Relaxed structures: P-62m Pd2Si(10-10) on Fm-3m TbAs(100)

7 cells of Pd2Si(10-10) on 9 of TbAs(100), with [1-21-9] along [011]; the film is strained by +0.7% and −4.0% in the plane and +2.6% along its normal. The learned potential PET-MAD placed the film on the substrate, for up to three pairs of terminations. DFT then relaxed up to 6 Å on each side of the interface, with the rest of the substrate held and the rest of the film rigid, and the same atoms of each slab alone.

The strained slab of P-62m Pd2Si(10-10) alone (126 Pd and 63 Si atoms), relaxed in r2SCAN+rVV10:
189
Lattice="-12.3546 0 0 -4.1182 -12.3546 0 0 0 28.8" pbc="T T F"
Pd -5.783 -11.368 6.587
Pd -9.242 -9.444 6.556
Pd -11.685 -7.821 6.612
Pd -2.74 -5.923 6.567
Pd -5.331 -4.204 6.618
Pd -8.271 -2.557 6.568
Pd -11.48 -0.583 6.579
Si -10.524 -11.385 6.98
Si -12.995 -9.773 7.027
Si -4.043 -7.873 6.97
Si -6.481 -6.254 7.037
Si -9.76 -4.386 6.973
Si -12.509 -2.652 7.014
Si -3.14 -0.849 6.992
Pd -15.425 -10.132 7.127
Pd -8.886 -6.651 7.126
Pd -2.501 -3.165 7.146
Pd -5.565 -1.342 7.142
Pd -12.845 -12.225 7.225
Pd -6.437 -8.708 7.209
Pd -12.218 -5.081 7.166
Pd -8.134 -11.332 8.371
Pd -14.045 -7.845 8.355
Pd -7.542 -4.377 8.463
Pd -10.403 -2.43 8.489
Pd -4.541 -5.944 8.644
Pd -1.081 -0.797 8.559
Pd -11.029 -9.504 8.66
Si -8.585 -8.847 8.708
Si -2.044 -5.356 8.713
Si -7.936 -1.841 8.75
Si -15.104 -12.339 8.752
Si -5.743 -10.614 8.782
Si -11.706 -7.02 8.787
Si -5.185 -3.488 8.79
Pd -10.799 -12.23 9.24
Pd -4.362 -8.711 9.204
Pd -10.224 -5.193 9.194
Pd -3.716 -1.681 9.226
Pd -13.662 -10.511 9.27
Pd -7.165 -7.01 9.29
Pd -13.053 -3.455 9.271
Pd -6.459 -11.899 10.71
Pd -3.765 -10.961 10.706
Pd -9.29 -10.133 10.712
Si -14.745 -8.928 10.687
Pd -12.385 -8.338 10.731
Pd -9.649 -7.446 10.71
Pd -2.81 -6.622 10.701
Si -8.263 -5.408 10.698
Pd -3.144 -3.93 10.736
Si -11.128 -3.577 10.743
Pd -8.739 -3.093 10.696
Pd -6.092 -2.116 10.745
Si -1.761 -1.852 10.73
Pd -11.699 -1.292 10.724
Si -4.709 -0.075 10.703
Si -11.73 -10.63 10.781
Si -5.239 -7.095 10.777
Pd -12.524 -5.661 10.818
Pd -5.878 -4.805 10.751
Pd -9.014 -0.4 10.814
Pd -6.64 -9.217 10.855
Pd -10.737 -12.226 12.257
Pd -13.679 -10.461 12.257
Pd -4.266 -8.697 12.257
Pd -7.207 -6.932 12.257
Pd -10.149 -5.167 12.257
Pd -13.09 -3.402 12.257
Pd -3.677 -1.637 12.257
Si -5.611 -10.629 12.636
Si -8.552 -8.864 12.636
Si -11.494 -7.099 12.636
Si -2.081 -5.335 12.636
Si -5.022 -3.57 12.636
Si -7.964 -1.805 12.636
Si -10.905 -0.04 12.636
Pd -8.082 -11.321 12.961
Pd -11.023 -9.556 12.961
Pd -13.965 -7.791 12.961
Pd -4.552 -6.026 12.961
Pd -7.493 -4.261 12.961
Pd -10.435 -2.496 12.961
Pd -1.022 -0.732 12.961
Pd -12.788 -12.202 14.228
Pd -15.729 -10.437 14.228
Pd -6.316 -8.672 14.228
Pd -9.258 -6.907 14.228
Pd -12.199 -5.142 14.228
Pd -2.786 -3.377 14.228
Pd -5.728 -1.612 14.228
Si -10.316 -11.512 14.552
Si -13.257 -9.747 14.552
Si -3.844 -7.982 14.552
Si -6.786 -6.217 14.552
Si -9.727 -4.452 14.552
Si -12.669 -2.687 14.552
Si -3.256 -0.922 14.552
Pd -6.029 -11.341 14.928
Pd -8.971 -9.576 14.928
Pd -11.912 -7.811 14.928
Pd -2.499 -6.046 14.928
Pd -5.441 -4.281 14.928
Pd -8.382 -2.516 14.928
Pd -11.324 -0.751 14.928
Pd -8.437 -11.84 16.461
Si -4.104 -11.547 16.465
Pd -14.061 -11.017 16.466
Pd -11.378 -10.075 16.461
Si -7.046 -9.782 16.465
Pd -4.648 -9.252 16.466
Pd -14.32 -8.31 16.461
Si -9.988 -8.017 16.465
Pd -7.59 -7.487 16.466
Pd -4.907 -6.545 16.461
Si -12.929 -6.252 16.465
Pd -10.531 -5.722 16.466
Pd -7.848 -4.78 16.461
Si -3.516 -4.487 16.465
Pd -13.473 -3.957 16.466
Pd -10.79 -3.015 16.461
Si -6.458 -2.723 16.465
Pd -4.06 -2.192 16.466
Pd -1.377 -1.25 16.461
Si -9.399 -0.958 16.465
Pd -7.001 -0.427 16.466
Pd -6.027 -11.344 18.005
Pd -8.969 -9.579 18.005
Pd -11.91 -7.814 18.005
Pd -2.497 -6.049 18.005
Pd -5.439 -4.284 18.005
Pd -8.38 -2.519 18.005
Pd -11.322 -0.754 18.005
Si -10.317 -11.517 18.355
Si -13.258 -9.752 18.355
Si -3.845 -7.987 18.355
Si -6.787 -6.222 18.355
Si -9.729 -4.457 18.355
Si -12.67 -2.693 18.355
Si -3.257 -0.928 18.355
Pd -12.779 -12.198 18.665
Pd -15.72 -10.433 18.665
Pd -6.307 -8.668 18.665
Pd -9.249 -6.903 18.665
Pd -12.19 -5.138 18.665
Pd -2.777 -3.373 18.665
Pd -5.719 -1.608 18.665
Pd -8.115 -11.362 19.94
Pd -11.056 -9.597 19.94
Pd -13.998 -7.832 19.94
Pd -4.585 -6.068 19.94
Pd -7.527 -4.303 19.94
Pd -10.468 -2.538 19.94
Pd -1.055 -0.773 19.94
Si -5.64 -10.708 20.316
Si -8.582 -8.943 20.316
Si -11.523 -7.178 20.316
Si -2.11 -5.413 20.316
Si -5.052 -3.648 20.316
Si -7.993 -1.883 20.316
Si -10.935 -0.118 20.316
Pd -10.77 -12.257 20.625
Pd -13.711 -10.492 20.625
Pd -4.298 -8.727 20.625
Pd -7.24 -6.962 20.625
Pd -10.181 -5.197 20.625
Pd -13.123 -3.432 20.625
Pd -3.71 -1.667 20.625
Pd -3.804 -11.058 21.9
Pd -6.745 -9.293 21.9
Pd -9.687 -7.528 21.9
Pd -12.628 -5.763 21.9
Pd -3.215 -3.998 21.9
Pd -6.157 -2.233 21.9
Pd -9.099 -0.469 21.9
Si -11.829 -10.779 22.145
Si -14.771 -9.014 22.145
Si -5.357 -7.249 22.145
Si -8.299 -5.484 22.145
Si -11.241 -3.72 22.145
Si -1.828 -1.955 22.145
Si -4.769 -0.19 22.145
Pd -6.539 -12.048 22.223
Pd -9.48 -10.283 22.223
Pd -12.422 -8.518 22.223
Pd -3.009 -6.753 22.223
Pd -5.951 -4.988 22.223
Pd -8.892 -3.223 22.223
Pd -11.834 -1.458 22.223

The interface (36 As, 126 Pd, 63 Si and 36 Tb atoms), relaxed in r2SCAN+rVV10:
261
Lattice="-12.3546 0 0 -4.1182 -12.3546 0 0 0 40.32" pbc="T T F"
As -12.355 -12.35 6.766
As -8.237 -12.35 6.766
As -4.119 -12.35 6.766
As -12.355 -8.232 6.766
As -8.237 -8.232 6.766
As -4.119 -8.232 6.766
As -12.355 -4.113 6.766
As -8.237 -4.113 6.766
As -4.119 -4.113 6.766
Tb -14.417 -10.289 6.907
Tb -10.298 -10.289 6.907
Tb -6.18 -10.289 6.907
Tb -10.298 -6.171 6.907
Tb -6.18 -6.171 6.907
Tb -2.062 -6.171 6.907
Tb -10.298 -2.053 6.907
Tb -6.18 -2.053 6.907
Tb -2.062 -2.053 6.907
Tb -12.355 -12.351 9.7
Tb -8.237 -12.351 9.7
Tb -4.119 -12.351 9.7
As -14.416 -10.292 9.729
As -10.298 -10.292 9.729
As -6.18 -10.292 9.729
Tb -12.355 -8.233 9.7
Tb -8.237 -8.233 9.7
Tb -4.119 -8.233 9.7
As -10.298 -6.174 9.729
As -6.18 -6.174 9.729
As -2.062 -6.174 9.729
Tb -12.355 -4.115 9.7
Tb -8.237 -4.115 9.7
Tb -4.119 -4.115 9.7
As -10.298 -2.056 9.729
As -6.18 -2.056 9.729
As -2.062 -2.056 9.729
Tb -14.41 -10.307 12.621
Tb -10.269 -10.318 12.583
Tb -6.183 -10.313 12.571
As -12.357 -8.241 12.587
As -8.229 -8.231 12.576
As -4.104 -8.244 12.647
Tb -10.299 -6.179 12.639
Tb -6.163 -6.184 12.603
Tb -2.063 -6.188 12.613
As -8.236 -4.129 12.589
As -4.116 -4.143 12.587
Tb -10.293 -2.076 12.613
Tb -6.18 -2.057 12.604
Tb -2.07 -2.075 12.621
As -12.352 -0.019 12.562
As -8.232 -0.009 12.601
As -4.123 -0.014 12.599
As -12.363 -4.133 12.687
As -6.189 -10.343 15.374
Tb -12.328 -8.329 15.388
Tb -8.204 -8.294 15.405
Tb -8.203 -4.161 15.43
Tb -4.177 -4.045 15.412
Tb -12.365 -0.046 15.378
Tb -12.322 -12.327 15.461
As -10.241 -10.304 15.505
As -2.089 -2.091 15.527
As -6.189 -2.039 15.506
Tb -4.095 -0.028 15.51
As -14.413 -10.351 15.563
Tb -4.177 -8.348 15.562
As -6.168 -6.253 15.575
As -10.268 -6.221 15.575
Tb -12.326 -4.15 15.642
As -10.259 -2.076 15.568
As -2.087 -6.218 15.795
Pd -6.867 -10.113 17.779
Pd -6.157 -3.041 17.807
Si -9.283 -10.644 17.927
Pd -9.785 -8.304 17.917
Pd -12.677 -6.546 17.879
Si -5.615 -5.33 17.874
Pd -3.284 -2.033 17.898
Pd -9.272 -1.258 17.924
Si -6.085 -12.344 18.027
Pd -13.438 -10.782 17.956
Pd -9.879 -5.529 18.007
Pd -3.2 -4.838 17.98
Si -11.605 -1.921 18.014
Pd -16.088 -11.949 18.094
Pd -7.029 -7.314 18.071
Si -2.711 -7.157 18.123
Si -12.111 -8.836 18.225
Si -8.525 -3.497 18.213
Pd -6.514 -0.333 18.247
Pd -4.084 -9.187 18.402
Pd -12.938 -3.865 18.501
Pd -8.065 -12.148 19.419
Pd -4.639 -6.784 19.526
Pd -11.08 -10.397 19.595
Pd -13.986 -8.597 19.635
Pd -7.466 -5.069 19.571
Pd -10.432 -3.33 19.593
Pd -1.098 -1.477 19.652
Si -12.557 -12.272 19.81
Si -6.047 -8.742 19.825
Si -8.856 -7.015 19.821
Si -5.239 -1.747 19.814
Si -11.687 -5.342 19.893
Si -2.527 -3.401 19.904
Si -15.177 -10.634 19.961
Pd -8.398 -9.473 20.146
Pd -5.43 -11.096 20.19
Pd -14.227 -5.9 20.244
Pd -4.871 -4.112 20.182
Pd -7.707 -2.305 20.162
Pd -11.35 -7.708 20.275
Pd -10.776 -0.736 20.362
Pd -10.025 -12.056 21.511
Pd -3.697 -8.517 21.523
Pd -9.508 -5.019 21.529
Pd -3.129 -1.462 21.533
Pd -13.05 -10.282 21.564
Pd -6.558 -6.753 21.552
Pd -12.443 -3.2 21.555
Si -7.654 -11.386 21.776
Si -4.12 -6.088 21.822
Si -7.068 -4.303 21.842
Si -10.555 -9.639 21.851
Si -13.571 -7.803 21.877
Si -9.961 -2.574 21.87
Si -0.623 -0.751 21.871
Pd -15.726 -11.196 22.223
Pd -6.356 -9.441 22.191
Pd -9.225 -7.691 22.163
Pd -12.183 -5.896 22.214
Pd -2.794 -4.147 22.197
Pd -5.734 -2.383 22.197
Pd -8.624 -0.613 22.184
Pd -5.77 -11.696 23.742
Si -13.792 -11.403 23.746
Pd -11.394 -10.873 23.747
Pd -8.711 -9.931 23.742
Si -4.379 -9.638 23.746
Pd -14.336 -9.108 23.747
Pd -11.653 -8.166 23.742
Si -7.32 -7.873 23.746
Pd -4.923 -7.343 23.747
Pd -2.24 -6.401 23.742
Si -10.262 -6.108 23.746
Pd -7.864 -5.578 23.747
Pd -5.181 -4.636 23.742
Si -13.204 -4.344 23.746
Pd -10.806 -3.813 23.747
Pd -8.123 -2.871 23.742
Si -3.791 -2.579 23.746
Pd -1.393 -2.049 23.747
Pd -11.064 -1.107 23.742
Si -6.732 -0.814 23.746
Pd -4.334 -0.284 23.747
Pd -15.718 -11.2 25.281
Pd -6.305 -9.435 25.281
Pd -9.247 -7.67 25.281
Pd -12.188 -5.905 25.281
Pd -2.775 -4.14 25.281
Pd -5.717 -2.375 25.281
Pd -8.658 -0.61 25.281
Si -7.65 -11.368 25.66
Si -10.591 -9.603 25.66
Si -13.533 -7.838 25.66
Si -4.12 -6.073 25.66
Si -7.062 -4.308 25.66
Si -10.003 -2.543 25.66
Si -0.59 -0.778 25.66
Pd -10.121 -12.06 25.985
Pd -13.063 -10.295 25.985
Pd -3.65 -8.53 25.985
Pd -6.591 -6.765 25.985
Pd -9.533 -5 25.985
Pd -12.474 -3.235 25.985
Pd -3.061 -1.47 25.985
Pd -5.414 -11.175 27.252
Pd -8.356 -9.41 27.252
Pd -11.297 -7.645 27.252
Pd -14.239 -5.88 27.252
Pd -4.826 -4.115 27.252
Pd -7.767 -2.351 27.252
Pd -10.709 -0.586 27.252
Si -12.355 -12.25 27.576
Si -15.297 -10.485 27.576
Si -5.884 -8.72 27.576
Si -8.825 -6.955 27.576
Si -11.767 -5.191 27.576
Si -2.354 -3.426 27.576
Si -5.295 -1.661 27.576
Pd -8.068 -12.079 27.952
Pd -11.01 -10.315 27.952
Pd -13.951 -8.55 27.952
Pd -4.538 -6.785 27.952
Pd -7.48 -5.02 27.952
Pd -10.422 -3.255 27.952
Pd -1.009 -1.49 27.952
Pd -13.428 -10.822 29.443
Pd -4.015 -9.057 29.443
Pd -6.957 -7.292 29.443
Pd -9.898 -5.527 29.443
Pd -12.84 -3.762 29.443
Pd -3.427 -1.997 29.443
Pd -6.369 -0.232 29.443
Si -6.144 -12.282 29.46
Pd -16.105 -11.749 29.497
Si -9.086 -10.517 29.46
Pd -6.692 -9.984 29.497
Si -12.027 -8.752 29.46
Pd -9.634 -8.219 29.497
Si -2.614 -6.987 29.46
Pd -12.575 -6.454 29.497
Si -5.556 -5.222 29.46
Pd -3.162 -4.689 29.497
Si -8.498 -3.457 29.46
Pd -6.104 -2.925 29.497
Si -11.439 -1.692 29.46
Pd -9.045 -1.16 29.497
Pd -8.085 -12.111 30.956
Pd -11.026 -10.346 30.956
Pd -13.968 -8.581 30.956
Pd -4.555 -6.816 30.956
Pd -7.496 -5.051 30.956
Pd -10.438 -3.286 30.956
Pd -1.025 -1.521 30.956
Si -12.429 -12.213 31.407
Si -15.371 -10.448 31.407
Si -5.958 -8.683 31.407
Si -8.899 -6.918 31.407
Si -11.841 -5.153 31.407
Si -2.428 -3.388 31.407
Si -5.369 -1.623 31.407
Pd -5.464 -11.208 31.718
Pd -8.405 -9.443 31.718
Pd -11.347 -7.678 31.718
Pd -14.288 -5.913 31.718
Pd -4.875 -4.148 31.718
Pd -7.817 -2.383 31.718
Pd -10.759 -0.618 31.718
Pd -9.938 -11.861 33.026
Pd -12.879 -10.096 33.026
Pd -3.466 -8.331 33.026
Pd -6.408 -6.566 33.026
Pd -9.35 -4.801 33.026
Pd -12.291 -3.036 33.026
Pd -2.878 -1.271 33.026
Si -7.574 -11.279 33.21
Si -10.515 -9.514 33.21
Si -13.457 -7.749 33.21
Si -4.044 -5.984 33.21
Si -6.985 -4.219 33.21
Si -9.927 -2.454 33.21
Si -0.514 -0.689 33.21
Pd -15.671 -11.089 33.602
Pd -6.258 -9.324 33.602
Pd -9.2 -7.559 33.602
Pd -12.142 -5.794 33.602
Pd -2.728 -4.03 33.602
Pd -5.67 -2.265 33.602
Pd -8.612 -0.5 33.602

The strained slab of P-62m Pd2Si(10-10) alone (126 Pd and 63 Si atoms), relaxed in r2SCAN+rVV10:
189
Lattice="-12.3546 0 0 -4.1182 -12.3546 0 0 0 28.8" pbc="T T F"
Pd -16.235 -11.963 6.561
Si -9.186 -10.705 6.649
Pd -6.826 -10.197 6.562
Si -12.122 -8.934 6.65
Pd -9.759 -8.435 6.561
Pd -12.712 -6.666 6.562
Si -5.65 -5.403 6.647
Pd -3.287 -4.906 6.561
Pd -6.239 -3.136 6.561
Si -11.536 -1.876 6.649
Pd -9.174 -1.375 6.563
Si -2.125 -0.112 6.65
Si -2.717 -7.177 6.651
Si -8.599 -3.646 6.651
Pd -13.492 -10.969 6.946
Pd -7.02 -7.437 6.941
Pd -12.906 -3.907 6.944
Pd -6.435 -0.378 6.948
Pd -4.083 -9.205 6.955
Pd -9.965 -5.677 6.955
Pd -3.493 -2.146 6.95
Pd -8.109 -12.161 8.176
Pd -11.053 -10.394 8.177
Pd -13.99 -8.632 8.176
Pd -4.583 -6.863 8.178
Pd -7.517 -5.102 8.175
Pd -10.466 -3.336 8.177
Pd -1.049 -1.57 8.176
Si -15.342 -10.641 8.494
Si -5.939 -8.872 8.494
Si -8.867 -7.112 8.494
Si -11.822 -5.343 8.493
Si -2.4 -3.581 8.494
Si -5.347 -1.813 8.494
Si -8.287 -0.05 8.494
Pd -5.469 -11.281 8.853
Pd -8.415 -9.522 8.859
Pd -11.35 -7.749 8.851
Pd -14.3 -5.993 8.86
Pd -4.878 -4.218 8.851
Pd -7.827 -2.462 8.858
Pd -10.767 -0.694 8.856
Pd -10.124 -12.107 10.143
Pd -13.068 -10.344 10.143
Pd -3.651 -8.576 10.142
Pd -6.598 -6.816 10.143
Pd -9.533 -5.047 10.142
Pd -12.479 -3.283 10.143
Pd -3.065 -1.519 10.143
Si -7.658 -11.431 10.451
Si -10.605 -9.663 10.451
Si -13.542 -7.901 10.451
Si -4.133 -6.133 10.451
Si -7.071 -4.371 10.451
Si -10.014 -2.605 10.451
Si -0.602 -0.839 10.451
Pd -15.733 -11.256 10.812
Pd -6.318 -9.492 10.812
Pd -9.262 -7.726 10.812
Pd -12.202 -5.962 10.811
Pd -2.79 -4.196 10.812
Pd -5.731 -2.432 10.812
Pd -8.672 -0.667 10.812
Pd -5.78 -11.748 12.349
Pd -8.721 -9.983 12.349
Pd -11.663 -8.219 12.349
Pd -2.25 -6.454 12.349
Pd -5.192 -4.689 12.349
Pd -8.133 -2.924 12.349
Pd -11.075 -1.159 12.349
Si -13.802 -11.456 12.353
Pd -11.404 -10.926 12.354
Si -4.389 -9.691 12.353
Pd -14.346 -9.161 12.354
Si -7.331 -7.926 12.353
Pd -4.933 -7.396 12.354
Si -10.272 -6.161 12.353
Pd -7.874 -5.631 12.354
Si -13.214 -4.396 12.353
Pd -10.816 -3.866 12.354
Si -3.801 -2.631 12.353
Pd -1.403 -2.101 12.354
Si -6.742 -0.866 12.353
Pd -4.345 -0.336 12.354
Pd -15.728 -11.253 13.887
Pd -6.315 -9.488 13.887
Pd -9.257 -7.723 13.887
Pd -12.199 -5.958 13.887
Pd -2.786 -4.193 13.887
Pd -5.727 -2.428 13.887
Pd -8.669 -0.663 13.887
Si -7.66 -11.42 14.266
Si -10.602 -9.655 14.266
Si -13.543 -7.891 14.266
Si -4.13 -6.125 14.266
Si -7.072 -4.361 14.266
Si -10.014 -2.596 14.266
Si -0.601 -0.831 14.266
Pd -10.132 -12.112 14.591
Pd -13.073 -10.347 14.591
Pd -3.66 -8.582 14.591
Pd -6.602 -6.817 14.591
Pd -9.543 -5.053 14.591
Pd -12.485 -3.288 14.591
Pd -3.072 -1.523 14.591
Pd -5.424 -11.228 15.858
Pd -8.366 -9.463 15.858
Pd -11.307 -7.698 15.858
Pd -14.249 -5.933 15.858
Pd -4.836 -4.168 15.858
Pd -7.778 -2.403 15.858
Pd -10.719 -0.638 15.858
Si -12.365 -12.303 16.182
Si -15.307 -10.538 16.182
Si -5.894 -8.773 16.182
Si -8.835 -7.008 16.182
Si -11.777 -5.243 16.182
Si -2.364 -3.478 16.182
Si -5.306 -1.713 16.182
Pd -8.079 -12.132 16.558
Pd -11.02 -10.367 16.558
Pd -13.962 -8.602 16.558
Pd -4.549 -6.837 16.558
Pd -7.49 -5.072 16.558
Pd -10.432 -3.307 16.558
Pd -1.019 -1.542 16.558
Pd -13.439 -10.874 18.049
Pd -4.026 -9.11 18.049
Pd -6.967 -7.345 18.049
Pd -9.909 -5.58 18.049
Pd -12.85 -3.815 18.049
Pd -3.437 -2.05 18.049
Pd -6.379 -0.285 18.049
Si -6.155 -12.335 18.066
Pd -16.115 -11.802 18.103
Si -9.096 -10.57 18.066
Pd -6.702 -10.037 18.103
Si -12.038 -8.805 18.066
Pd -9.644 -8.272 18.103
Si -2.625 -7.04 18.066
Pd -12.585 -6.507 18.103
Si -5.566 -5.275 18.066
Pd -3.172 -4.742 18.103
Si -8.508 -3.51 18.066
Pd -6.114 -2.977 18.103
Si -11.449 -1.745 18.066
Pd -9.056 -1.212 18.103
Pd -8.095 -12.163 19.563
Pd -11.037 -10.398 19.563
Pd -13.978 -8.633 19.563
Pd -4.565 -6.869 19.563
Pd -7.507 -5.104 19.563
Pd -10.448 -3.339 19.563
Pd -1.035 -1.574 19.563
Si -12.439 -12.265 20.014
Si -15.381 -10.5 20.014
Si -5.968 -8.735 20.014
Si -8.909 -6.97 20.014
Si -11.851 -5.205 20.014
Si -2.438 -3.44 20.014
Si -5.379 -1.675 20.014
Pd -5.474 -11.26 20.324
Pd -8.416 -9.495 20.324
Pd -11.357 -7.73 20.324
Pd -14.299 -5.965 20.324
Pd -4.886 -4.201 20.324
Pd -7.827 -2.436 20.324
Pd -10.769 -0.671 20.324
Pd -9.948 -11.913 21.632
Pd -12.89 -10.148 21.632
Pd -3.477 -8.383 21.632
Pd -6.418 -6.619 21.632
Pd -9.36 -4.854 21.632
Pd -12.301 -3.089 21.632
Pd -2.888 -1.324 21.632
Si -7.584 -11.331 21.816
Si -10.525 -9.566 21.816
Si -13.467 -7.801 21.816
Si -4.054 -6.036 21.816
Si -6.996 -4.271 21.816
Si -9.937 -2.506 21.816
Si -0.524 -0.742 21.816
Pd -15.682 -11.142 22.209
Pd -6.269 -9.377 22.209
Pd -9.21 -7.612 22.209
Pd -12.152 -5.847 22.209
Pd -2.739 -4.082 22.209
Pd -5.68 -2.317 22.209
Pd -8.622 -0.552 22.209
